Relaxed structures: amorphous Hf92Si8 oxynitride with 12% N

A learned potential made each cell by melting and quenching, and DFT then relaxed it at 0 K.

A cell of the glass, with its volume free (Hf32N8O58Si3), relaxed in r2SCAN+rVV10:
101
Lattice="10.8418 0 0 0 10.8418 0 0 0 10.8418" pbc="T T T"
O 5.806 1.967 0
Hf 10.1 9.192 0.193
Hf 5.306 6.384 0.482
Hf 2.62 1.334 0.631
Hf 7.127 3.621 0.878
N 8.565 5.036 0.946
O 0.827 5.476 0.919
O 4.163 0.015 0.958
O 8.192 1.897 1.042
N 0.614 2.208 1.085
O 3.481 5.588 1.139
O 9.769 0.012 1.307
O 3.542 8.387 1.283
O 6.086 7.773 1.683
O 6.882 10.439 1.736
Hf 9.872 6.186 1.845
O 1.608 10.713 1.754
O 3.215 2.828 1.992
O 6.1 5.207 2.035
Hf 1.311 3.857 2.128
O 10.654 8.337 2.096
Hf 1.84 8.854 2.382
Hf 5.031 9.589 2.382
O 6.291 2.859 2.684
Hf 0.036 0.811 2.838
Hf 4.537 4.093 2.935
Hf 7.289 1.106 3.016
O 10.525 4.661 3.139
O 5.181 0.619 3.341
O 8.698 7.207 3.265
Hf 6.621 6.733 3.418
O 3.313 9.447 3.647
O 0.872 2.476 3.732
O 2.525 4.51 3.712
N 9.171 1.651 3.773
O 1.367 7.329 3.825
O 4.631 5.946 3.902
O 5.722 8.511 3.952
O 0.787 9.947 4.075
O 8.076 4.718 4.376
Hf 10.217 8.103 4.361
Hf 9.754 3.358 4.647
O 4.413 3.197 4.857
Hf 2.769 6.244 4.88
N 6.964 10.797 4.981
Hf 5.049 1.04 5.23
O 2.909 1.077 5.189
Hf 2.209 2.995 5.224
O 9.39 9.624 5.308
O 6.9 7.023 5.444
Hf 2.455 9.948 5.431
N 9.953 6.73 5.876
Hf 6.051 8.893 5.857
O 1.57 5.096 6.03
Si 8.266 10.547 6.004
Hf 8.106 5.586 6.122
O 2.778 7.944 6.086
O 4.456 10.128 6.086
O 6.242 2.248 6.335
N 0.458 2.748 6.307
O 4.1 5.702 6.487
O 8.888 3.667 6.614
O 8.848 1.014 6.788
Hf 4.916 3.872 6.784
O 1.133 10.661 6.972
O 2.981 3.281 7.22
O 7.58 9.534 7.163
O 6.671 4.743 7.318
Hf 10.671 1.281 7.54
Si 10.15 6.931 7.527
O 5.529 7.868 7.59
Hf 1.166 4.159 7.83
Hf 3.669 7.149 7.818
Hf 7.569 2.746 7.857
O 8.561 7.049 8.084
O 0.243 8.084 8.095
O 10.423 5.495 8.379
O 3.106 9.002 8.381
O 5.411 2.85 8.5
Hf 1.251 9.676 8.751
O 2.295 5.739 8.854
Hf 7.055 8.458 8.891
O 0.066 2.693 8.996
O 8.14 1.297 9.275
O 7.976 3.815 9.597
N 10.611 10.808 9.569
N 5.739 9.836 9.673
O 2.534 0.113 9.828
Hf 8.655 5.703 9.812
O 4.072 7.263 9.913
Si 4.848 2.984 10.001
O 6.86 6.71 9.977
O 3.276 2.778 10.142
O 8.269 9.426 10.226
Hf 3.873 9.478 10.265
Hf 6.99 0.26 10.637
Hf 9.927 1.626 10.634
O 5.442 4.394 10.609
Hf 2.206 6.502 10.714
O 1.353 8.435 10.674
O 9.706 7.171 10.809

A cell of the glass, with its volume free (Hf32N8O58Si3), relaxed in r2SCAN+rVV10:
101
Lattice="10.756 0 0 0 10.756 0 0 0 10.756" pbc="T T T"
O 5.846 1.615 0.2
O 3.285 2.201 0.155
Hf 2.469 6.077 0.199
Hf 4.412 8.66 0.166
O 8.89 4.195 0.548
O 0.501 5.651 0.835
O 8.661 0.871 0.868
O 0.513 2.852 0.878
O 6.387 9.376 0.924
O 6.416 4.35 0.953
O 1.996 7.918 1.093
Hf 0.111 0.866 1.153
Hf 4.153 0.839 1.343
O 4.841 7.162 1.44
Hf 10.526 7.6 1.364
O 0.129 9.646 1.646
O 2.792 4.879 1.828
O 2.068 0.513 1.866
Hf 4.852 5.213 1.978
O 8.817 6.741 2.092
Hf 6.87 7.689 2.181
O 3.96 9.614 2.154
Hf 1.129 3.968 2.493
Hf 8.115 4.521 2.495
Hf 1.86 9.379 2.651
Hf 7.916 0.287 2.762
O 8.395 9.063 2.881
O 6.52 5.833 2.971
N 5.514 0.83 3.135
O 9.919 0.948 3.061
O 9.976 3.932 3.11
N 7.477 2.644 3.349
O 4.762 3.595 3.396
N 0.436 7.711 3.392
O 1.409 2.309 3.51
Si 5.841 2.403 3.831
O 3.624 6.248 3.869
O 6.097 8.443 3.854
Hf 4.748 9.767 4.06
Si 0.316 1.33 4.209
Hf 9.309 7.492 4.221
O 1.281 4.972 4.293
O 8.681 5.594 4.304
O 2.906 8.818 4.37
O 1.037 10.651 4.558
Hf 1.85 6.912 4.778
O 7.996 0.153 4.859
Hf 10.228 4.449 5.152
Hf 4.065 4.865 5.161
Hf 8.161 2.116 5.344
O 3.816 0.229 5.446
N 10.256 2.165 5.414
N 5.939 2.58 5.629
O 3.052 3.231 5.853
O 10.423 6.371 5.895
O 8.762 8.354 5.911
O 5.536 5.485 6.194
Hf 2.147 10.052 6.229
O 8.474 3.974 6.253
O 1.349 8.231 6.264
Hf 4.266 1.83 6.591
N 2.712 5.85 6.584
O 6.185 9.818 6.73
Hf 8.176 10.099 6.841
O 0.287 3.929 7.063
Hf 6.764 4.327 7.128
O 3.825 8.665 7.061
O 1.798 1.15 7.174
O 8.329 1.427 7.215
O 10.228 10.537 7.405
Hf 10.523 1.908 7.542
Hf 2.219 4.052 7.623
Hf 9.36 6.814 7.573
Si 4.984 9.559 7.772
Hf 2.317 7.398 7.904
O 7.495 5.993 8.007
O 4.295 0.276 8.075
O 8.669 8.588 8.304
N 3.844 2.853 8.359
O 1.889 9.633 8.385
O 0.329 7.515 8.538
O 1.214 2.712 9.014
Hf 10.703 9.454 9.003
N 6.747 3.517 9.062
O 7.646 10.724 9.117
Hf 2.556 1.015 9.21
O 9.542 5.512 9.213
O 5.576 8.883 9.156
O 9.493 2.534 9.283
O 1.714 5.282 9.256
O 3.363 7.454 9.669
O 0.625 0.362 10.012
Hf 7.73 1.733 9.961
Hf 7.638 5.197 10.045
Hf 7.573 8.907 10.044
Hf 4.89 3.26 10.064
Hf 10.694 4.072 10.073
O 3.604 10.439 10.515
O 4.247 5.048 10.642
O 9.528 8.662 10.626
O 7.155 7.034 10.743

A cell of the glass, with its volume free (Hf32N8O58Si3), relaxed in r2SCAN+rVV10:
101
Lattice="10.766 0 0 0 10.766 0 0 0 10.766" pbc="T T T"
Hf 3.401 9.515 0.029
O 6.802 4.683 0.119
O 1.86 5.076 0.053
O 9.485 2.494 0.199
O 4.811 7.972 0.242
N 6.93 1.8 0.49
N 4.455 2.902 0.629
O 9.519 10.252 0.612
O 1.676 2.57 0.777
O 7.381 7.469 0.785
O 1.578 10.291 0.772
O 10.177 7.456 0.883
O 4.145 5.632 1.006
O 9.429 4.982 1.119
Hf 7.888 3.399 1.344
Hf 5.981 6.187 1.595
Hf 5.25 1.382 1.677
Hf 10.74 3.231 1.697
Hf 3.094 3.964 1.661
O 4.063 10.415 1.74
Hf 8.054 9.58 1.798
Hf 9.465 6.619 2.617
O 2.964 8.276 2.635
Hf 2.079 0.208 2.685
O 1.201 4.447 2.736
O 7.219 5.028 2.691
O 6.322 10.281 2.71
O 0.689 1.654 2.927
O 3.531 1.936 2.961
N 9.1 2.955 2.98
N 8.507 8.225 3.248
O 6.263 2.159 3.277
O 5.404 7.177 3.261
O 8.831 0.061 3.446
O 4.125 4.501 3.4
Hf 4.635 9.119 3.442
O 0.634 9.698 3.482
O 0.195 7.176 3.873
O 9.423 5.332 4.199
Hf 1.948 8.222 4.346
O 3.051 10.215 4.263
Hf 10.062 1.645 4.351
Hf 7.912 4.048 4.442
Hf 6.95 0.457 4.515
Hf 4.607 2.81 4.538
Hf 0.683 5.13 4.612
Hf 9.78 9.153 4.619
O 2.411 6.148 4.651
Hf 4.473 6.003 4.835
O 5.966 4.346 5.113
O 8.211 2.028 5.248
O 5.587 9.825 5.193
O 3.809 8.021 5.306
O 0.104 3.245 5.452
O 10.505 0.214 5.689
O 8.087 10.029 5.721
O 5.823 1.641 5.841
O 3.079 2.924 5.757
O 0.863 8.675 6.146
O 5.917 6.939 6.183
O 8.392 4.24 6.463
O 0.268 5.653 6.508
O 9.237 8.066 6.587
O 4.043 5.197 6.682
Hf 4.993 8.711 6.808
Hf 7.345 2.417 7.129
Si 8.298 9.287 7.146
Hf 10.16 3.88 7.333
Hf 0.53 10.504 7.473
Hf 3.227 3.566 7.586
Hf 0.124 7.299 7.71
Hf 5.77 5.71 7.771
O 6.847 8.949 7.751
N 2.205 0.838 7.857
O 9.221 2.251 8.066
O 6.535 3.902 8.141
O 9.088 10.275 8.135
O 4.451 2.102 8.357
Si 3.748 0.577 8.529
O 4.697 7.281 8.538
N 1.375 3.474 8.597
O 1.853 6.22 8.603
O 0.987 8.937 8.641
N 4.429 9.795 8.631
O 6.92 1.375 8.761
N 10.189 5.271 9.027
O 7.205 6.617 9.049
O 4.332 4.708 9.132
O 9.632 7.876 9.281
Si 1.065 4.969 9.387
O 0.01 0.485 9.452
Hf 6.34 8.395 9.713
Hf 1.512 1.667 9.771
Hf 8.593 0.873 9.87
Hf 5.78 3.014 9.87
Hf 3.411 6.447 10.052
O 3.342 0.743 10.163
Hf 8.876 6.27 10.251
O 2.162 7.972 10.614
Hf 0.199 9.007 10.581
O 7.194 9.938 10.568

A cell of the glass, with its volume free (Hf33N8O58Si2), relaxed in r2SCAN+rVV10:
101
Lattice="10.6468 0 0 0 10.6468 0 0 0 10.6468" pbc="T T T"
O 1.417 4.853 0.015
O 4.162 5.709 0.011
O 6.196 10.597 0.067
O 6.63 8.047 0.336
O 3.015 10.044 0.289
Hf 5.195 4.058 0.515
O 7.106 5.259 0.495
Hf 8.087 9.983 0.647
O 9.783 6.318 0.706
Hf 2.019 3.055 0.831
Hf 4.829 9.146 0.753
O 10.163 0.268 0.89
Hf 8.93 4.325 1.045
Hf 2.456 6.376 1.161
Hf 1.376 9.989 1.519
O 0.916 8.048 1.591
O 10.579 3.285 1.652
O 3.114 4.355 1.911
O 3.727 7.88 1.903
O 8.58 8.327 1.906
O 8.087 2.708 2.049
Hf 6.876 6.738 1.959
O 1.644 1.459 2.071
O 5.328 2.919 2.246
O 4.935 0.128 2.29
O 5.386 5.523 2.405
Hf 9.813 1.609 2.539
N 8.014 0.225 2.563
O 0.996 5.694 2.641
O 8.528 5.642 2.749
Hf 10.179 7.108 2.697
O 6.048 8.546 2.666
Hf 6.347 1.367 2.98
O 2.546 9.902 3.144
O 0.133 10.533 3.36
Hf 4.345 4.307 3.536
Hf 4.414 9.356 3.741
Hf 7.727 9.245 3.785
Hf 2.034 1.012 4.141
O 7.028 6.745 4.238
O 9.333 8.103 4.245
O 10.629 2.605 4.33
Hf 1.092 4.58 4.261
O 2.686 2.988 4.54
O 7.765 3.951 4.523
N 2.996 5.449 4.468
Si 8.218 5.534 4.488
O 1.224 7.952 4.573
O 6.118 10.231 4.649
O 9.885 5.642 4.71
O 6.086 2.061 4.934
O 3.713 0.232 5.055
O 4.504 7.893 5.163
Hf 0.02 9.44 5.178
O 5.434 4.532 5.4
O 8.708 10.264 5.372
Si 6.663 3.432 5.606
Hf 2.642 7.116 5.654
N 1.033 0.459 5.786
O 1.237 5.491 6.156
O 7.917 5.816 6.208
Hf 5.941 6.672 6.194
Hf 5.063 0.73 6.429
Hf 10.566 1.994 6.371
Hf 3.238 4.114 6.448
O 4.032 6.005 6.804
Hf 9.913 6.287 6.827
O 9.981 8.415 6.906
N 4.317 2.503 7.066
O 7.208 3.218 7.085
O 6.815 8.336 7.095
O 1.496 2.924 7.236
O 9.774 4.223 7.338
Hf 8.43 9.869 7.312
O 2.636 7.976 7.521
O 6.769 0.422 7.586
N 9.594 0.842 7.707
O 4.173 0.186 8.267
N 5.983 5.945 8.297
O 2.776 4.582 8.419
O 1.686 0.38 8.494
Hf 7.802 4.6 8.491
O 0.513 6.279 8.477
Hf 3.029 1.931 8.613
N 8.664 6.544 8.666
Hf 0.677 4.268 8.807
Hf 3.759 6.422 8.815
Hf 6.911 7.568 9.007
Hf 2.642 9.319 9.015
Hf 6.496 1.36 9.337
O 4.592 8.346 9.448
O 8.658 9.072 9.419
Hf 10.526 0.628 9.462
O 6.522 3.303 9.721
O 0.998 2.375 9.776
O 9.332 3.974 9.778
Hf 10.239 7.458 9.789
O 0.605 9.329 9.845
O 8.32 1.029 10.021
O 2.251 7.354 10.042
N 3.808 2.62 10.39

A cell of the glass, with its volume free (Hf32N8O58Si3), relaxed in r2SCAN+rVV10:
101
Lattice="10.7547 0 0 0 10.7547 0 0 0 10.7547" pbc="T T T"
Hf 1.651 4.096 0.126
Hf 3.833 6.963 0.198
O 2.022 8.157 0.196
Hf 6.353 0.654 0.298
Hf 8.697 4.702 0.327
Hf 0.239 6.968 0.46
Hf 7.665 8.25 0.642
O 9.389 2.945 0.942
O 4.503 0.305 1.175
N 3.374 3.183 1.167
N 7.787 10.3 1.208
Hf 5.568 3.67 1.302
N 9.622 8.234 1.434
O 4.769 5.569 1.487
O 1.699 5.812 1.517
Hf 10.086 10.212 1.476
O 1.024 2.715 1.762
N 4.188 8.182 1.814
Hf 2.911 9.779 1.814
O 6.542 1.833 1.999
O 9.755 5.759 1.996
O 7.403 4.381 2.094
Si 10.219 2.602 2.271
O 7.191 7.176 2.275
O 1.016 9.769 2.32
O 9.677 1.109 2.713
Si 2.698 2.722 2.687
O 2.685 1.076 2.939
Hf 5.253 6.975 2.951
Hf 7.687 0.59 3.199
Hf 0.679 5.394 3.189
Hf 8.968 7.521 3.383
O 4.326 2.84 3.624
N 10.07 3.634 3.618
O 8.101 9.342 3.603
N 2.069 3.848 3.842
O 0.224 7.286 3.804
Hf 7.998 4.173 3.9
O 3.524 6.448 4.122
O 3.578 9.617 4.105
Hf 4.254 0.757 4.246
O 7.611 2.309 4.442
O 5.903 4.877 4.433
O 6.177 0.123 4.61
O 8.272 5.983 4.66
Hf 3.839 4.545 4.849
N 5.863 7.908 4.839
O 8.979 0.229 5.253
O 0.68 5.43 5.306
Hf 0.527 3.465 5.374
Hf 3.761 8.102 5.516
O 9.181 8.161 5.561
O 1.162 9.154 5.611
Hf 7.357 9.244 5.559
O 1.051 1.584 5.811
Hf 6.58 6.175 5.943
Hf 0.343 7.335 5.852
O 3.764 1.142 6.087
Hf 8.09 1.715 6.33
O 9.145 3.59 6.256
Hf 0.043 10.609 6.293
O 4.582 6.071 6.394
O 2.85 3.885 6.553
O 2.253 7.094 6.711
O 4.716 9.292 6.97
O 6.302 2.245 7.16
O 7.225 10.601 7.171
O 7.167 7.768 7.285
O 7.035 5 7.422
O 9.827 5.98 7.428
Hf 5.192 0.533 7.453
O 0.483 3.695 7.547
O 9.621 1.236 7.571
Hf 2.167 2.08 7.578
Si 9.711 4.324 7.688
O 9.948 9.362 7.763
O 1.476 0.132 7.892
Hf 3.293 5.634 7.935
Hf 9.062 7.58 8.444
O 3.853 1.54 8.541
O 4.675 4.395 8.581
Hf 6.466 3.634 8.741
Hf 5.754 8.488 8.689
O 4.062 7.359 8.86
Hf 8.838 0.088 9.016
O 8.791 3.949 8.972
O 0.167 7.73 9.325
O 5.42 10.364 9.342
O 7.829 9.026 9.401
Hf 1.158 9.593 9.443
O 7.531 1.462 9.565
O 1.874 2.595 9.577
O 2.613 5.51 9.868
O 8.638 6.693 10.232
N 10.403 10.569 10.288
O 5.365 2.422 10.427
O 10.695 5.062 10.443
Hf 3.475 1.571 10.549
O 6.736 4.494 10.549
O 5.854 7.647 10.52
O 2.398 10.629 10.66

A cell of the glass, with its volume free (Hf32N8O58Si3), relaxed in r2SCAN+rVV10:
101
Lattice="10.6938 0 0 0 10.6938 0 0 0 10.6938" pbc="T T T"
Hf 7.094 0.364 0.029
O 10.216 5.904 -0.001
O 2.737 6.945 0.262
O 0.498 0.495 0.404
O 3.243 4.167 0.443
Hf 7.351 4.777 0.412
Hf 4.817 2.846 0.585
O 0.335 8.509 0.582
Hf 4.208 8.388 0.932
O 8.429 9.43 0.906
Hf 2.381 0.49 1.151
Hf 10.491 2.353 1.161
O 8.888 3.71 1.429
O 7.785 6.28 1.595
O 6.39 3.444 1.738
O 4.126 1.436 1.902
Hf 9.947 5.493 1.898
O 4.68 6.022 1.908
O 6.764 0.697 1.971
N 0.814 4.104 2.011
Hf 2.603 5.522 1.985
Si 0.229 8.157 2.159
O 0.994 6.714 2.285
Hf 7.679 8.252 2.391
O 1.362 1.626 2.523
N 5.594 8.744 2.533
O 3.199 9.879 2.47
O 9.385 1.354 2.591
O 9.583 7.44 2.727
Hf 5.102 0.108 3.113
Hf 7.659 2.347 3.056
O 0.634 9.417 3.105
O 3.097 7.485 3.235
Hf 5.017 6.919 3.599
Hf 1.564 3.196 3.815
O 2.928 4.752 3.766
O 8.551 9.524 3.752
O 5.935 1.747 4.074
Hf 9.973 0.229 4.328
N 7.078 7.191 4.267
Hf 2.367 9.051 4.269
N 8.365 3.963 4.38
O 8.359 1.324 4.934
O 10.679 2.24 4.867
O 0.22 4.66 4.896
O 5.268 5.369 4.921
O 3.899 10.298 4.866
N 3.094 2.567 5.044
Si 9.722 3.507 5.315
Hf 7.253 5.397 5.344
O 6.574 10.058 5.344
O 1.309 10.622 5.412
O 0.983 8.011 5.526
Hf 8.058 8.537 5.531
O 3.729 7.923 5.798
Hf 3.942 4.139 5.877
Hf 6.601 1.374 5.972
Hf 0.419 6.237 6.136
O 9.657 9.709 6.057
O 8.971 6.542 6.174
Hf 2.79 1.082 6.347
O 5.748 3.196 6.281
O 2.448 5.664 6.313
Hf 5.048 9.407 6.467
O 9.595 3.627 6.956
Si 3.167 6.966 7.043
N 4.808 0.685 7.14
O 6.749 8.215 7.078
O 7.04 5.04 7.318
Hf 0.684 9.535 7.278
O 1.669 2.362 7.484
O 7.612 1.877 7.7
O 4.41 6.387 7.862
O 2.009 7.735 7.891
O 2.396 10.419 7.905
O 10.677 6.003 8.042
O 4.001 3.712 8.083
O 10.339 0.355 8.326
Hf 8.733 5.498 8.262
Hf 6.125 3.271 8.355
O 4.725 8.993 8.378
Hf 9.496 2.157 8.545
O 10.519 8.527 8.834
Hf 2.123 3.263 9.135
Hf 6.554 8.264 9.111
Hf 4.2 0.124 9.156
O 2.091 5.295 9.162
O 7.866 9.789 9.215
O 8.243 3.866 9.376
O 7.757 6.651 9.492
Hf 4.091 5.674 9.741
Hf 0.939 6.953 9.704
N 5.701 1.644 9.817
O 0.225 2.981 9.848
N 5.663 4.414 10.043
O 3.017 1.692 10.194
Hf 9.85 9.939 10.163
O 8.887 1.32 10.375
O 5.277 7.224 10.358
O 3.054 9.724 10.58
O 5.572 9.707 10.567
